Relaxed structures: P41212 SiO2(100) on R-3m KLuS2(10-14)

3 cells of SiO2(100) on 3 of KLuS2(10-14), with [011] along [20-2-1]; the film is strained by +1.4% and −2.5% in the plane and −0.1% along its normal. The learned potential PET-MAD placed the film on the substrate, for up to three pairs of terminations. DFT then relaxed up to 6 Å on each side of the interface, with the rest of the substrate held and the rest of the film rigid, and the same atoms of each slab alone.

The interface (21 K, 21 Lu, 96 O, 42 S and 48 Si atoms), relaxed in r2SCAN+rVV10:
228
Lattice="0 8.5538 0 -11.7845 0 0 0 0 51.2" pbc="T T F"
S -9.817 0.157 6.531
S -5.889 0.157 6.531
S -1.961 0.157 6.531
K -11.777 6.213 6.532
K -7.849 6.213 6.532
K -3.921 6.213 6.532
S -9.817 3.73 6.909
S -5.889 3.73 6.909
S -1.961 3.73 6.909
Lu -7.856 1.848 6.952
Lu -3.927 1.848 6.952
Lu 0.001 1.848 6.952
S -11.783 1.951 9.528
S -7.854 1.951 9.528
S -3.926 1.951 9.528
Lu -9.82 3.833 9.594
Lu -5.892 3.833 9.594
Lu -1.964 3.833 9.594
K -9.818 8.043 9.588
K -5.889 8.043 9.588
K -1.961 8.043 9.588
S -7.855 5.646 9.777
S -3.927 5.646 9.777
S 0.001 5.646 9.777
S -9.82 3.783 12.304
S -5.892 3.783 12.304
S -1.964 3.783 12.304
K -7.856 1.338 12.496
K -3.928 1.338 12.496
K 0 1.338 12.496
Lu -7.856 5.615 12.496
Lu -3.928 5.615 12.496
Lu 0 5.615 12.496
S -9.82 7.447 12.688
S -5.892 7.447 12.688
S -1.964 7.447 12.688
S -7.856 5.587 15.188
S -3.928 5.587 15.188
S 0 5.587 15.188
K -9.82 3.142 15.381
K -5.892 3.142 15.381
K -1.964 3.142 15.381
Lu -9.82 7.419 15.381
Lu -5.892 7.419 15.381
Lu -1.964 7.419 15.381
S -7.856 0.697 15.572
S -3.928 0.697 15.572
S 0 0.697 15.572
S -9.82 7.391 18.073
S -5.892 7.391 18.073
S -1.964 7.391 18.073
Lu -7.856 0.669 18.265
Lu -3.928 0.669 18.265
Lu 0 0.669 18.265
K -7.856 4.946 18.265
K -3.928 4.946 18.265
K 0 4.946 18.265
S -9.82 2.501 18.457
S -5.892 2.501 18.457
S -1.964 2.501 18.457
S -11.765 0.639 20.951
S -3.904 0.63 20.964
S -7.885 0.656 20.954
Lu -9.846 2.432 20.997
K -9.79 6.761 20.999
Lu -1.951 2.54 21.14
Lu -5.862 2.448 21.203
S -7.884 4.217 21.348
K -1.961 6.749 21.253
K -5.944 6.771 21.339
S -11.692 4.303 21.399
S -3.927 4.294 21.551
S -1.652 2.468 23.666
S -6.014 2.353 23.816
S -9.668 6.146 23.807
Lu -7.932 4.217 23.965
K -4.085 0.122 24.186
K -0.008 8.485 24.213
Lu -11.659 4.5 24.253
Lu -3.782 3.701 24.472
S -9.844 2.335 24.564
S -2.17 6.148 24.632
S -5.804 5.558 24.747
K -7.894 8.459 25.028
O -5.702 0.096 26.102
O -3.003 2.792 26.182
O -10.994 4.925 26.158
O -8.218 4.752 26.279
O -2.181 0.23 26.352
O -0.318 2.002 26.473
Si -2.458 7.179 26.525
Si -10.498 2.021 26.627
Si -6.637 5.106 26.657
Si -1.926 1.805 26.835
Si -9.713 4.687 27.06
O -3.938 6.917 27.093
O -9.929 0.653 27.317
Si -5.397 7.679 27.275
O -5.996 3.813 27.392
O -6.507 6.455 27.49
O -1.41 6.529 27.54
O -9.823 3.144 27.555
O -9.532 5.593 28.38
O -1.925 2.028 28.454
O -5.418 8.361 28.75
Si -9.643 0.347 28.924
Si -5.782 3.256 28.917
O -2.598 4.639 29.022
Si -1.635 5.93 29.028
O -8.113 8.417 29.136
O -4.303 2.707 29.199
O -6.784 2.04 29.257
O -10.68 7.727 29.315
Si -2.749 3.066 29.398
O -0.181 5.398 29.462
Si -10.541 6.138 29.525
Si -6.648 0.45 29.562
O -9.989 1.605 29.869
O -6.103 4.507 29.87
O -2.167 7.169 29.92
O -2.28 2.857 30.933
O -10.043 5.849 31.011
O -6.297 0.102 31.101
Si -10.076 2.103 31.409
Si -6.148 4.954 31.409
Si -2.22 7.806 31.409
O -1.233 0.517 31.602
O -9.09 3.368 31.602
O -5.161 6.22 31.602
O -11.55 2.651 31.749
O -7.622 5.502 31.749
O -3.694 8.353 31.749
Si -1.264 2.099 31.946
Si -9.121 4.95 31.946
Si -5.193 7.801 31.946
O -9.656 0.87 32.362
O -5.728 3.721 32.362
O -1.8 6.573 32.362
O -1.698 2.353 33.476
O -9.554 5.205 33.476
O -5.626 8.056 33.476
Si -9.601 0.339 33.883
Si -5.672 3.19 33.883
Si -1.744 6.042 33.883
O -6.659 1.926 34.077
O -2.731 4.777 34.077
O -10.587 7.628 34.077
O -4.198 2.642 34.222
O -0.27 5.493 34.222
O -8.126 8.345 34.222
Si -6.628 0.343 34.419
Si -2.7 3.194 34.419
Si -10.557 6.046 34.419
O -10.021 1.573 34.835
O -6.093 4.424 34.835
O -2.164 7.275 34.835
O -6.194 0.091 35.95
O -2.266 2.942 35.95
O -10.122 5.793 35.95
Si -10.076 2.103 36.356
Si -6.148 4.954 36.356
Si -2.22 7.806 36.356
O -1.233 0.517 36.549
O -9.09 3.368 36.549
O -5.161 6.22 36.549
O -11.55 2.651 36.696
O -7.622 5.502 36.696
O -3.694 8.353 36.696
Si -1.264 2.099 36.892
Si -9.121 4.95 36.892
Si -5.193 7.801 36.892
O -9.656 0.87 37.309
O -5.728 3.721 37.309
O -1.8 6.573 37.309
O -1.698 2.353 38.423
O -9.554 5.205 38.423
O -5.626 8.056 38.423
Si -9.601 0.339 38.83
Si -5.672 3.19 38.83
Si -1.744 6.042 38.83
O -6.659 1.926 39.024
O -2.731 4.777 39.024
O -10.587 7.628 39.024
O -4.198 2.642 39.169
O -0.27 5.493 39.169
O -8.126 8.345 39.169
Si -6.628 0.343 39.366
Si -2.7 3.194 39.366
Si -10.557 6.046 39.366
O -10.021 1.573 39.782
O -6.093 4.424 39.782
O -2.164 7.275 39.782
O -6.174 0.093 40.904
O -2.246 2.944 40.904
O -10.103 5.795 40.904
Si -10.037 2.074 41.316
Si -6.109 4.925 41.316
Si -2.181 7.777 41.316
O -1.199 0.503 41.458
O -9.055 3.355 41.458
O -5.127 6.206 41.458
O -11.517 2.632 41.682
O -7.589 5.483 41.682
O -3.661 8.335 41.682
Si -1.224 2.067 41.813
Si -9.081 4.918 41.813
Si -5.152 7.769 41.813
O -9.544 0.839 42.221
O -5.616 3.69 42.221
O -1.688 6.541 42.221
O -1.843 2.318 43.319
O -9.699 5.169 43.319
O -5.771 8.02 43.319
Si -6.957 0.414 43.734
Si -3.029 3.266 43.734
Si -10.886 6.117 43.734
Si -9.826 0.524 43.837
O -6.797 1.956 43.786
Si -5.898 3.376 43.837
O -2.869 4.807 43.786
Si -1.97 6.227 43.837
O -10.725 7.659 43.786
O -4.386 2.654 44.209
O -0.457 5.505 44.209
O -8.314 8.357 44.209
O -10.383 1.672 44.666
O -6.455 4.523 44.666
O -2.526 7.375 44.666

The strained slab of P41212 SiO2(100) alone (96 O and 48 Si atoms), relaxed in r2SCAN+rVV10:
144
Lattice="0 8.5538 0 -11.7845 0 0 0 0 32" pbc="T T F"
O -6.649 0.071 6.819
O -2.72 2.922 6.819
O -10.577 5.774 6.819
O -11.761 2.6 7.122
O -7.833 5.452 7.122
O -3.905 8.303 7.121
O -1.382 0.552 7.455
Si -1.564 2.249 7.544
Si -10.302 2.277 7.532
O -9.238 3.404 7.455
Si -9.421 5.101 7.544
Si -6.374 5.128 7.533
O -5.31 6.255 7.455
Si -5.493 7.952 7.544
Si -2.446 7.979 7.532
O -9.864 0.859 8.046
O -5.936 3.711 8.046
O -2.007 6.562 8.046
O -1.541 2.44 9.198
O -9.398 5.292 9.198
O -5.469 8.143 9.198
Si -9.594 0.298 9.567
Si -5.666 3.149 9.567
Si -1.738 6 9.567
O -6.67 1.936 9.848
O -4.165 2.631 9.79
O -2.742 4.787 9.847
O -0.237 5.482 9.79
O -10.598 7.638 9.847
O -8.093 8.333 9.79
Si -6.596 0.332 10.076
Si -2.668 3.184 10.076
Si -10.524 6.035 10.076
O -9.967 1.587 10.477
O -6.039 4.439 10.477
O -2.111 7.29 10.477
O -6.236 0.05 11.628
O -2.307 2.901 11.628
O -10.164 5.753 11.628
Si -10.067 2.099 12.01
Si -6.139 4.951 12.01
Si -2.211 7.802 12.01
O -1.225 0.513 12.203
O -9.081 3.365 12.203
O -5.153 6.216 12.203
O -11.542 2.647 12.35
O -7.614 5.498 12.35
O -3.685 8.35 12.35
Si -1.256 2.095 12.546
Si -9.112 4.946 12.546
Si -5.184 7.798 12.546
O -9.648 0.867 12.963
O -5.72 3.718 12.963
O -1.792 6.569 12.963
O -1.689 2.35 14.077
O -9.546 5.201 14.077
O -5.617 8.052 14.077
Si -9.592 0.336 14.484
Si -5.664 3.187 14.484
Si -1.736 6.038 14.484
O -6.651 1.922 14.678
O -2.723 4.774 14.678
O -10.579 7.625 14.678
O -4.19 2.638 14.823
O -0.262 5.49 14.823
O -8.118 8.341 14.823
Si -6.62 0.34 15.02
Si -2.692 3.191 15.02
Si -10.548 6.042 15.02
O -10.012 1.569 15.436
O -6.084 4.42 15.436
O -2.156 7.271 15.436
O -6.185 0.087 16.551
O -2.257 2.938 16.551
O -10.114 5.79 16.551
Si -10.067 2.099 16.957
Si -6.139 4.951 16.957
Si -2.211 7.802 16.957
O -1.225 0.513 17.15
O -9.081 3.365 17.15
O -5.153 6.216 17.15
O -11.542 2.647 17.297
O -7.614 5.498 17.297
O -3.685 8.35 17.297
Si -1.256 2.095 17.493
Si -9.112 4.946 17.493
Si -5.184 7.798 17.493
O -9.648 0.867 17.91
O -5.72 3.718 17.91
O -1.792 6.569 17.91
O -1.689 2.35 19.024
O -9.546 5.201 19.024
O -5.617 8.052 19.024
Si -9.592 0.336 19.431
Si -5.664 3.187 19.431
Si -1.736 6.038 19.431
O -6.651 1.922 19.625
O -2.723 4.774 19.625
O -10.579 7.625 19.625
O -4.19 2.638 19.77
O -0.262 5.49 19.77
O -8.118 8.341 19.77
Si -6.62 0.34 19.967
Si -2.692 3.191 19.967
Si -10.548 6.042 19.967
O -10.012 1.569 20.383
O -6.084 4.42 20.383
O -2.156 7.271 20.383
O -6.166 0.089 21.505
O -2.238 2.941 21.505
O -10.094 5.792 21.505
Si -10.029 2.07 21.917
Si -6.101 4.922 21.917
Si -2.173 7.773 21.917
O -1.19 0.5 22.059
O -9.047 3.351 22.059
O -5.119 6.202 22.059
O -11.509 2.628 22.283
O -7.581 5.48 22.283
O -3.652 8.331 22.283
Si -1.216 2.063 22.414
Si -9.072 4.915 22.414
Si -5.144 7.766 22.414
O -9.536 0.835 22.822
O -5.608 3.686 22.822
O -1.68 6.538 22.822
O -1.834 2.314 23.92
O -9.691 5.165 23.92
O -5.762 8.017 23.92
Si -6.949 0.411 24.335
Si -3.021 3.262 24.335
Si -10.877 6.113 24.335
Si -9.817 0.521 24.438
O -6.789 1.952 24.387
Si -5.889 3.372 24.438
O -2.86 4.804 24.387
Si -1.961 6.223 24.438
O -10.717 7.655 24.387
O -4.377 2.65 24.809
O -0.449 5.502 24.809
O -8.305 8.353 24.809
O -10.374 1.669 25.267
O -6.446 4.52 25.267
O -2.518 7.371 25.267

The interface (21 K, 21 Lu, 96 O, 42 S and 48 Si atoms), relaxed in r2SCAN+rVV10:
228
Lattice="0 8.5538 0 -11.7845 0 0 0 0 53.76" pbc="T T F"
S -9.817 0.157 6.741
S -5.889 0.157 6.741
S -1.961 0.157 6.741
K -11.777 6.213 6.741
K -7.849 6.213 6.741
K -3.921 6.213 6.741
S -9.817 3.73 7.118
S -5.889 3.73 7.118
S -1.961 3.73 7.118
Lu -7.856 1.848 7.162
Lu -3.927 1.848 7.162
Lu 0.001 1.848 7.162
S -11.783 1.951 9.738
S -7.854 1.951 9.738
S -3.926 1.951 9.738
Lu -9.82 3.833 9.804
Lu -5.892 3.833 9.804
Lu -1.964 3.833 9.804
K -9.818 8.043 9.797
K -5.889 8.043 9.797
K -1.961 8.043 9.797
S -7.855 5.646 9.987
S -3.927 5.646 9.987
S 0.001 5.646 9.987
S -9.82 3.783 12.514
S -5.892 3.783 12.514
S -1.964 3.783 12.514
K -7.856 1.338 12.706
K -3.928 1.338 12.706
K 0 1.338 12.706
Lu -7.856 5.615 12.706
Lu -3.928 5.615 12.706
Lu 0 5.615 12.706
S -9.82 7.447 12.898
S -5.892 7.447 12.898
S -1.964 7.447 12.898
S -7.856 5.587 15.398
S -3.928 5.587 15.398
S 0 5.587 15.398
K -9.82 3.142 15.59
K -5.892 3.142 15.59
K -1.964 3.142 15.59
Lu -9.82 7.419 15.59
Lu -5.892 7.419 15.59
Lu -1.964 7.419 15.59
S -7.856 0.697 15.782
S -3.928 0.697 15.782
S 0 0.697 15.782
S -9.82 7.391 18.283
S -5.892 7.391 18.283
S -1.964 7.391 18.283
Lu -7.856 0.669 18.475
Lu -3.928 0.669 18.475
Lu 0 0.669 18.475
K -7.856 4.946 18.475
K -3.928 4.946 18.475
K 0 4.946 18.475
S -9.82 2.501 18.667
S -5.892 2.501 18.667
S -1.964 2.501 18.667
S -11.77 0.64 21.136
S -7.819 0.643 21.193
S -3.921 0.632 21.192
Lu -9.766 2.448 21.342
Lu -1.95 2.435 21.317
K -1.947 6.756 21.286
Lu -5.882 2.498 21.42
S -11.766 4.295 21.394
K -9.747 6.762 21.444
K -5.917 6.762 21.359
S -3.899 4.32 21.569
S -7.817 4.282 21.722
Lu -11.75 4.368 23.932
S -9.995 2.39 23.969
S -1.828 2.392 24.068
S -5.755 2.547 24.095
K -11.725 8.443 24.183
K -3.909 0.056 24.299
Lu -3.639 4.143 24.259
S -1.918 6.12 24.271
Lu -8.036 3.952 24.533
S -9.791 5.888 24.472
K -8.218 0.165 25.173
S -6.844 6.081 26.243
O -7.889 2.724 26.345
O -3.693 4.589 26.304
O -10.52 0.005 26.373
Si -3.407 5.233 27.681
Si -7.383 2.775 27.816
O -2.342 6.566 27.767
Si -11.005 8.374 27.8
O -0.849 0.235 28.097
Si -6.224 5.455 28.081
O -6.245 3.817 28.263
O -7.028 1.335 28.542
O -4.681 5.875 28.453
Si -2.107 7.937 28.45
O -10.913 6.964 28.622
O -8.743 3.266 28.739
O -2.692 4.157 28.693
O -10.228 0.932 28.813
Si -10.059 2.47 28.893
O -11.269 3.28 29.444
O -7.044 5.99 29.408
O -3.053 0.022 29.523
Si -6.956 0.856 30.079
Si -3.014 3.696 30.183
Si -10.857 6.577 30.177
O -4.011 2.424 30.259
O -5.481 0.274 30.434
O -8.006 8.223 30.408
O -0.234 5.487 30.537
Si -4.001 0.85 30.591
O -9.418 5.998 30.585
Si -7.904 6.607 30.583
Si -0.212 3.896 30.762
O -1.634 3.183 30.863
O -7.289 2.125 31.039
O -3.471 4.981 31.045
O -11.236 7.902 31.024
O -3.443 0.589 32.077
O -11.23 3.525 32.109
O -7.35 6.304 32.078
Si -7.334 2.674 32.555
Si -3.406 5.525 32.555
Si -11.262 8.376 32.555
O -10.276 1.088 32.748
O -6.348 3.939 32.748
O -2.42 6.79 32.748
O -0.952 0.37 32.895
O -8.808 3.221 32.895
O -4.88 6.072 32.895
Si -10.307 2.669 33.091
Si -6.379 5.521 33.091
Si -2.451 8.372 33.091
O -6.915 1.441 33.508
O -2.986 4.292 33.508
O -10.843 7.143 33.508
O -2.884 0.073 34.622
O -10.74 2.924 34.622
O -6.812 5.775 34.622
Si -6.859 0.91 35.029
Si -2.93 3.761 35.029
Si -10.787 6.612 35.029
O -3.917 2.496 35.223
O -11.774 5.348 35.223
O -7.846 8.199 35.223
O -5.385 0.361 35.368
O -1.456 3.213 35.368
O -9.313 6.064 35.368
Si -3.887 0.914 35.565
Si -11.743 3.765 35.565
Si -7.815 6.616 35.565
O -7.279 2.143 35.98
O -3.351 4.994 35.98
O -11.207 7.846 35.98
O -3.452 0.661 37.096
O -11.308 3.513 37.096
O -7.38 6.364 37.096
Si -7.334 2.674 37.502
Si -3.406 5.525 37.502
Si -11.262 8.376 37.502
O -10.276 1.088 37.695
O -6.348 3.939 37.695
O -2.42 6.79 37.695
O -0.952 0.37 37.841
O -8.808 3.221 37.841
O -4.88 6.072 37.841
Si -10.307 2.669 38.038
Si -6.379 5.521 38.038
Si -2.451 8.372 38.038
O -6.915 1.441 38.455
O -2.986 4.292 38.455
O -10.843 7.143 38.455
O -2.884 0.073 39.569
O -10.74 2.924 39.569
O -6.812 5.775 39.569
Si -6.859 0.91 39.976
Si -2.93 3.761 39.976
Si -10.787 6.612 39.976
O -3.917 2.496 40.17
O -11.774 5.348 40.17
O -7.846 8.199 40.17
O -5.385 0.361 40.315
O -1.456 3.213 40.315
O -9.313 6.064 40.315
Si -3.887 0.914 40.512
Si -11.743 3.765 40.512
Si -7.815 6.616 40.512
O -7.279 2.143 40.927
O -3.351 4.994 40.927
O -11.207 7.846 40.927
O -3.433 0.715 42.05
O -11.29 3.567 42.05
O -7.361 6.418 42.05
O -10.187 1.175 42.448
Si -7.3 2.812 42.381
O -6.258 4.027 42.448
Si -3.372 5.663 42.381
O -2.33 6.878 42.448
Si -11.228 8.514 42.381
O -0.911 0.485 42.767
O -8.768 3.336 42.767
O -4.84 6.187 42.767
Si -10.257 2.714 42.961
Si -6.328 5.566 42.961
Si -2.4 8.417 42.961
O -6.823 1.686 43.475
O -2.895 4.538 43.475
O -10.751 7.389 43.475
Si -6.611 0.515 44.492
O -10.692 2.773 44.49
Si -2.683 3.367 44.492
O -6.763 5.625 44.49
Si -10.539 6.218 44.492
O -2.835 8.476 44.49
O -3.837 2.337 44.662
O -11.694 5.188 44.662
O -7.766 8.04 44.662
O -5.27 0.31 45.224
O -1.342 3.161 45.224
O -9.198 6.013 45.224
Si -3.7 0.843 45.555
Si -11.557 3.694 45.555
Si -7.629 6.545 45.555
O -3.274 1.003 46.996
O -11.13 3.854 46.996
O -7.202 6.706 46.996

The strained slab of P41212 SiO2(100) alone (96 O and 48 Si atoms), relaxed in r2SCAN+rVV10:
144
Lattice="0 8.5538 0 -11.7845 0 0 0 0 34.56" pbc="T T F"
O -2.674 5.349 6.977
O -6.534 2.648 7.077
O -10.454 8.318 7.059
Si -7.388 2.514 8.316
O -9.089 2.59 8.28
Si -3.474 5.313 8.257
O -5.175 5.423 8.286
Si -11.304 8.213 8.303
O -1.22 8.305 8.267
Si -10.264 2.297 9.238
Si -6.35 5.139 9.244
Si -2.406 7.992 9.209
O -3.242 6.692 9.279
O -11.112 1.006 9.372
O -7.19 1.272 9.394
O -7.208 3.855 9.396
O -3.255 4.122 9.388
O -11.12 6.98 9.393
O -2.798 0.482 10.333
O -10.646 3.373 10.336
O -6.725 6.225 10.335
Si -6.879 0.922 10.906
Si -2.947 3.773 10.899
Si -10.808 6.628 10.905
O -5.352 0.397 11.128
O -1.419 3.252 11.126
O -9.281 6.106 11.129
Si -3.895 0.99 11.447
O -3.941 2.587 11.377
O -0.026 5.451 11.389
O -7.883 8.303 11.394
Si -11.753 3.854 11.453
Si -7.828 6.705 11.455
O -3.257 5.044 11.85
O -7.181 2.196 11.851
O -11.113 7.901 11.85
O -3.425 0.547 12.919
O -11.281 3.402 12.921
O -7.355 6.251 12.922
Si -7.286 2.661 13.38
Si -3.357 5.512 13.38
Si -11.214 8.363 13.38
O -10.227 1.075 13.573
O -6.299 3.926 13.573
O -2.371 6.777 13.573
O -0.903 0.357 13.72
O -8.76 3.208 13.72
O -4.832 6.06 13.72
Si -10.259 2.656 13.917
Si -6.33 5.508 13.917
Si -2.402 8.359 13.917
O -6.866 1.428 14.333
O -2.938 4.279 14.333
O -10.794 7.13 14.333
O -2.835 0.06 15.447
O -10.692 2.911 15.447
O -6.764 5.762 15.447
Si -6.81 0.897 15.854
Si -2.882 3.748 15.854
Si -10.738 6.599 15.854
O -3.869 2.483 16.049
O -11.725 5.335 16.049
O -7.797 8.186 16.049
O -5.336 0.348 16.193
O -1.408 3.2 16.193
O -9.264 6.051 16.193
Si -3.838 0.901 16.39
Si -11.694 3.752 16.39
Si -7.766 6.603 16.39
O -7.23 2.13 16.806
O -3.302 4.981 16.806
O -11.159 7.833 16.806
O -3.404 0.648 17.922
O -11.26 3.5 17.922
O -7.332 6.351 17.922
Si -7.286 2.661 18.327
Si -3.357 5.512 18.327
Si -11.214 8.363 18.327
O -10.227 1.075 18.52
O -6.299 3.926 18.52
O -2.371 6.777 18.52
O -0.903 0.357 18.667
O -8.76 3.208 18.667
O -4.832 6.06 18.667
Si -10.259 2.656 18.863
Si -6.33 5.508 18.863
Si -2.402 8.359 18.863
O -6.866 1.428 19.28
O -2.938 4.279 19.28
O -10.794 7.13 19.28
O -2.835 0.06 20.394
O -10.692 2.911 20.394
O -6.764 5.762 20.394
Si -6.81 0.897 20.801
Si -2.882 3.748 20.801
Si -10.738 6.599 20.801
O -3.869 2.483 20.995
O -11.725 5.335 20.995
O -7.797 8.186 20.995
O -5.336 0.348 21.14
O -1.408 3.2 21.14
O -9.264 6.051 21.14
Si -3.838 0.901 21.337
Si -11.694 3.752 21.337
Si -7.766 6.603 21.337
O -7.23 2.13 21.753
O -3.302 4.981 21.753
O -11.159 7.833 21.753
O -3.385 0.703 22.875
O -11.241 3.554 22.875
O -7.313 6.405 22.875
Si -7.252 2.799 23.207
Si -3.323 5.65 23.207
Si -11.18 8.501 23.207
O -10.138 1.163 23.274
O -6.21 4.014 23.274
O -2.282 6.865 23.274
O -0.863 0.472 23.592
O -8.719 3.323 23.592
O -4.791 6.175 23.592
Si -10.208 2.701 23.787
Si -6.28 5.553 23.787
Si -2.352 8.404 23.787
O -6.775 1.673 24.301
O -2.846 4.525 24.301
O -10.703 7.376 24.301
Si -6.562 0.502 25.317
O -10.643 2.76 25.316
Si -2.634 3.354 25.317
O -6.715 5.612 25.316
Si -10.491 6.205 25.317
O -2.787 8.463 25.316
O -3.789 2.324 25.488
O -11.645 5.175 25.488
O -7.717 8.027 25.488
O -5.221 0.297 26.049
O -1.293 3.148 26.049
O -9.15 6 26.049
Si -3.652 0.83 26.38
Si -11.508 3.681 26.38
Si -7.58 6.533 26.38
O -3.225 0.99 27.822
O -11.082 3.842 27.822
O -7.154 6.693 27.822
